Relaxed structures: Pnma ScAlO3(100) on Fd-3m Ge(110)

2 cells of ScAlO3(100) on 3 of Ge(110), with [010] along [1-1-2]; the film is strained by −0.5% and −3.5% in the plane and +1.6% along its normal. The learned potential PET-MAD placed the film on the substrate, for up to three pairs of terminations. DFT then relaxed up to 6 Å on each side of the interface, with the rest of the substrate held and the rest of the film rigid, and the same atoms of each slab alone.

The interface (28 Al, 66 Ge, 6 H, 84 O and 28 Sc atoms), relaxed in r2SCAN+rVV10:
212
Lattice="4.0008 5.658 0 -8.0016 5.658 0 0 0 53.76" pbc="T T F"
H 0.011 1.942 6.517
H -6 5.136 6.513
H -1.999 5.136 6.513
H 2.002 5.136 6.513
H -3.99 7.6 6.517
H 0.011 7.6 6.517
Ge -3.997 2.852 7.759
Ge 0.004 2.852 7.759
Ge -1.997 4.229 7.759
Ge 2.004 4.229 7.759
Ge -3.997 8.509 7.759
Ge -1.997 9.887 7.759
Ge 0.004 1.418 9.73
Ge -5.998 5.659 9.73
Ge -1.997 5.659 9.73
Ge 2.004 5.659 9.73
Ge -3.997 7.076 9.73
Ge 0.004 7.076 9.73
Ge -3.999 2.829 11.733
Ge 0.002 2.829 11.733
Ge -5.999 4.246 11.732
Ge -1.998 4.246 11.732
Ge 2.003 4.246 11.732
Ge -3.999 8.487 11.733
Ge 0 1.415 13.733
Ge -6.001 5.658 13.733
Ge -2 5.658 13.733
Ge 2 5.658 13.733
Ge -4.001 7.072 13.733
Ge 0 7.072 13.733
Ge -4.001 2.829 15.733
Ge 0 2.829 15.733
Ge -6.001 4.244 15.733
Ge -2 4.244 15.733
Ge 2 4.244 15.733
Ge -4.001 8.487 15.733
Ge 0 1.415 17.734
Ge -6.001 5.658 17.734
Ge -2 5.658 17.734
Ge 2 5.658 17.734
Ge -4.001 7.072 17.734
Ge 0 7.072 17.734
Ge -4.001 2.829 19.734
Ge 0 2.829 19.734
Ge -6.001 4.244 19.734
Ge -2 4.244 19.734
Ge 2 4.244 19.734
Ge -4.001 8.487 19.734
Ge 0 1.415 21.735
Ge -6.001 5.658 21.735
Ge -2 5.658 21.735
Ge 2 5.658 21.735
Ge -4.001 7.072 21.735
Ge 0 7.072 21.735
Ge -1.96 9.844 23.629
Ge -0.014 2.891 23.712
Ge -3.965 8.474 23.74
Ge -2.029 4.264 23.771
Ge 2.031 4.253 23.756
Ge 0.013 8.428 23.785
Ge -5.927 5.65 25.512
Ge 0.1 1.348 25.589
Ge 1.99 5.758 25.723
Ge -3.971 7.082 25.749
Ge -2.011 5.568 25.847
Ge -0.077 7.061 25.865
Ge 0.053 2.768 27.587
Ge 2.187 4.235 27.613
Ge -6.119 4.636 27.645
Ge -4.27 3.088 27.685
Ge -3.856 8.497 27.767
Ge -1.935 4.13 27.891
O 0.097 2.09 29.429
O 2.28 5.199 29.357
O -1.23 8.109 29.377
O -3.884 5.014 29.715
Sc -3.368 6.94 30.048
Sc 0.472 4.201 30.074
O -2.843 2.425 30.24
O -7.158 5.37 30.276
Al -2.486 4.192 30.516
Al -6.576 7.024 30.546
Al -4.502 9.881 30.478
O 2.089 3.059 30.638
Sc -5.5 4.256 30.584
Al -0.343 7.178 30.622
O -1.712 5.938 30.661
Sc -1.381 1.26 30.767
O -3.394 8.632 31.335
O 0.651 5.825 31.409
O -5.007 6.527 31.42
O -0.925 3.673 31.481
O 0.536 1.573 32.113
O 3.026 5.013 32.095
O -0.915 7.915 32.143
O -3.312 4.43 32.178
Sc -1.381 5.556 32.722
Sc -5.357 8.383 32.697
O -1.915 1.702 32.846
O -5.919 4.553 32.788
Al -0.451 2.781 33.1
Al -4.446 5.607 33.052
Al 1.569 5.616 33.098
Al -2.414 8.475 33.059
O 1.04 3.858 33.318
O -2.983 6.731 33.282
Sc -3.481 2.859 33.52
Sc -7.507 5.648 33.495
O -1.434 3.996 34.135
O 0.084 6.151 34.114
O -5.45 6.83 34.1
O -3.91 9.012 34.083
O 0.083 1.924 34.723
O -3.918 4.753 34.723
O 2.557 5.416 34.725
O -1.444 8.245 34.725
Sc 0.494 4.254 35.342
Sc -3.507 7.083 35.342
O -2.953 2.449 35.515
O -6.954 5.278 35.515
Al -2.432 4.2 35.744
Al -6.433 7.029 35.744
Al -0.433 7.03 35.744
Al -4.434 9.859 35.744
O 2.087 3.124 35.972
O -1.914 5.953 35.972
Sc -1.358 1.321 36.142
Sc -5.359 4.15 36.142
O -0.945 3.649 36.762
O 0.579 5.814 36.763
O -4.946 6.478 36.762
O -3.422 8.643 36.763
O 0.579 1.569 37.376
O -3.422 4.398 37.376
O 3.055 5.064 37.376
O -0.946 7.893 37.376
Sc -1.357 5.563 37.996
Sc -5.358 8.392 37.996
O -1.913 1.71 38.168
O -5.914 4.539 38.168
Al -0.432 2.787 38.394
Al -4.433 5.616 38.394
Al 1.569 5.615 38.395
Al -2.432 8.444 38.395
O 1.05 3.863 38.624
O -2.951 6.692 38.624
Sc -3.507 2.839 38.797
Sc -7.508 5.668 38.797
O -1.442 4.002 39.414
O 0.082 6.168 39.415
O -5.443 6.831 39.414
O -3.918 8.996 39.415
O 0.083 1.924 40.03
O -3.918 4.753 40.03
O 2.557 5.416 40.031
O -1.444 8.245 40.031
Sc 0.494 4.254 40.648
Sc -3.507 7.083 40.648
O -2.953 2.449 40.821
O -6.954 5.278 40.821
Al -2.432 4.2 41.05
Al -6.433 7.029 41.05
Al -0.433 7.03 41.05
Al -4.434 9.859 41.05
O 2.087 3.124 41.278
O -1.914 5.953 41.278
Sc -1.358 1.321 41.448
Sc -5.359 4.15 41.448
O -0.945 3.649 42.068
O 0.579 5.814 42.069
O -4.946 6.478 42.068
O -3.422 8.643 42.069
O 0.57 1.569 42.667
O -3.431 4.397 42.667
O 3.049 5.077 42.667
O -0.952 7.906 42.667
Sc -1.362 5.566 43.275
Sc -5.363 8.395 43.275
O -1.901 1.702 43.524
O -5.902 4.531 43.524
Al -0.409 2.795 43.708
Al -4.409 5.624 43.708
Al 1.567 5.589 43.708
Al -2.434 8.418 43.708
O 1.062 3.851 43.964
O -2.939 6.68 43.964
Sc -3.543 2.864 44.099
Sc -7.544 5.693 44.099
O -1.47 3.992 44.647
O 0.085 6.19 44.649
O -5.471 6.821 44.647
O -3.916 9.019 44.649
O 0.128 1.898 45.329
O -3.873 4.727 45.329
O 2.59 5.381 45.332
O -1.411 8.21 45.332
Sc 0.583 4.193 46.135
Sc -3.418 7.022 46.135
Al -2.272 4.221 46.245
Al -0.399 6.871 46.247
Al -6.273 7.05 46.245
Al -4.4 9.7 46.247
O -3.165 2.597 46.319
O -7.166 5.426 46.319
Sc -1.531 1.441 46.626
Sc -5.531 4.27 46.626
O 2.138 3.09 46.706
O -1.863 5.919 46.706
O -0.963 3.365 47.195
O 0.844 5.923 47.199
O -4.964 6.194 47.195
O -3.157 8.752 47.199

The strained slab of Pnma ScAlO3(100) alone (28 Al, 84 O and 28 Sc atoms), relaxed in r2SCAN+rVV10:
140
Lattice="4.0008 5.658 0 -8.0016 5.658 0 0 0 30.72" pbc="T T F"
O 0.166 2.199 6.563
O -3.836 5.028 6.563
O 2.351 5.29 6.564
O -1.65 8.119 6.564
O -2.945 2.473 7.045
O -6.947 5.303 7.045
Sc 0.724 4.123 7.115
Sc -3.277 6.951 7.115
O -1.632 5.789 7.43
O -5.634 8.618 7.431
Al -2.531 4.166 7.503
Al -6.531 6.995 7.504
Al -0.402 7.176 7.504
Al -4.403 10.005 7.504
Sc -1.383 1.369 7.615
Sc -5.384 4.198 7.615
O -0.933 3.659 8.423
O 0.608 5.838 8.423
O -4.934 6.488 8.422
O -3.393 8.667 8.423
O 0.664 1.57 9.102
O -3.336 4.399 9.102
O 3.111 5.028 9.103
O -0.89 7.856 9.103
Sc -1.265 5.529 9.649
Sc -5.266 8.358 9.649
O -1.866 1.71 9.787
O -5.867 4.539 9.787
Al -0.396 2.766 10.042
Al -4.397 5.595 10.042
Al 1.63 5.63 10.042
Al -2.371 8.459 10.042
O 1.095 3.86 10.226
O -2.906 6.689 10.226
Sc -3.442 2.825 10.482
Sc -7.443 5.654 10.482
O -1.378 3.993 11.083
O 0.146 6.146 11.084
O -5.379 6.822 11.082
O -3.855 8.975 11.084
O 0.14 1.914 11.687
O -3.86 4.743 11.687
O 2.615 5.406 11.688
O -1.386 8.235 11.688
Sc 0.552 4.244 12.305
Sc -3.449 7.073 12.305
O -2.895 2.439 12.479
O -6.896 5.268 12.479
Al -2.375 4.19 12.707
Al -6.376 7.019 12.707
Al -0.375 7.02 12.708
Al -4.376 9.849 12.708
O 2.145 3.114 12.935
O -1.856 5.943 12.935
Sc -1.3 1.311 13.106
Sc -5.301 4.14 13.106
O -0.888 3.639 13.725
O 0.637 5.804 13.726
O -4.889 6.468 13.725
O -3.364 8.633 13.726
O 0.636 1.559 14.34
O -3.364 4.388 14.34
O 3.112 5.054 14.34
O -0.889 7.883 14.34
Sc -1.299 5.553 14.959
Sc -5.3 8.382 14.959
O -1.856 1.7 15.131
O -5.856 4.529 15.131
Al -0.374 2.776 15.358
Al -4.375 5.606 15.358
Al 1.627 5.605 15.358
Al -2.374 8.434 15.358
O 1.107 3.853 15.588
O -2.894 6.682 15.588
Sc -3.449 2.829 15.761
Sc -7.45 5.658 15.761
O -1.384 3.992 16.378
O 0.14 6.157 16.378
O -5.385 6.821 16.378
O -3.861 8.986 16.378
O 0.14 1.914 16.993
O -3.86 4.743 16.993
O 2.615 5.406 16.994
O -1.386 8.235 16.994
Sc 0.552 4.244 17.611
Sc -3.449 7.073 17.611
O -2.895 2.439 17.785
O -6.896 5.268 17.785
Al -2.375 4.19 18.014
Al -6.376 7.019 18.014
Al -0.375 7.02 18.014
Al -4.376 9.849 18.014
O 2.145 3.114 18.241
O -1.856 5.943 18.241
Sc -1.3 1.311 18.412
Sc -5.301 4.14 18.412
O -0.888 3.639 19.032
O 0.637 5.804 19.032
O -4.889 6.468 19.032
O -3.364 8.633 19.032
O 0.628 1.558 19.63
O -3.373 4.387 19.63
O 3.107 5.067 19.63
O -0.894 7.896 19.63
Sc -1.305 5.555 20.238
Sc -5.305 8.384 20.238
O -1.843 1.691 20.487
O -5.844 4.52 20.487
Al -0.351 2.785 20.671
Al -4.352 5.614 20.671
Al 1.625 5.579 20.671
Al -2.376 8.408 20.671
O 1.119 3.84 20.928
O -2.881 6.669 20.928
Sc -3.486 2.854 21.062
Sc -7.486 5.683 21.062
O -1.412 3.981 21.61
O 0.143 6.18 21.612
O -5.413 6.81 21.61
O -3.858 9.009 21.612
O 0.186 1.887 22.292
O -3.815 4.716 22.292
O 2.647 5.371 22.295
O -1.354 8.2 22.295
Sc 0.641 4.183 23.099
Sc -3.36 7.011 23.099
Al -2.215 4.211 23.208
Al -0.342 6.861 23.21
Al -6.215 7.04 23.208
Al -4.342 9.69 23.21
O -3.108 2.586 23.282
O -7.109 5.415 23.282
Sc -1.473 1.431 23.59
Sc -5.474 4.26 23.59
O -1.805 5.908 23.669
O -5.806 8.737 23.669
O -0.905 3.355 24.158
O 0.901 5.913 24.162
O -4.906 6.184 24.158
O -3.099 8.742 24.162
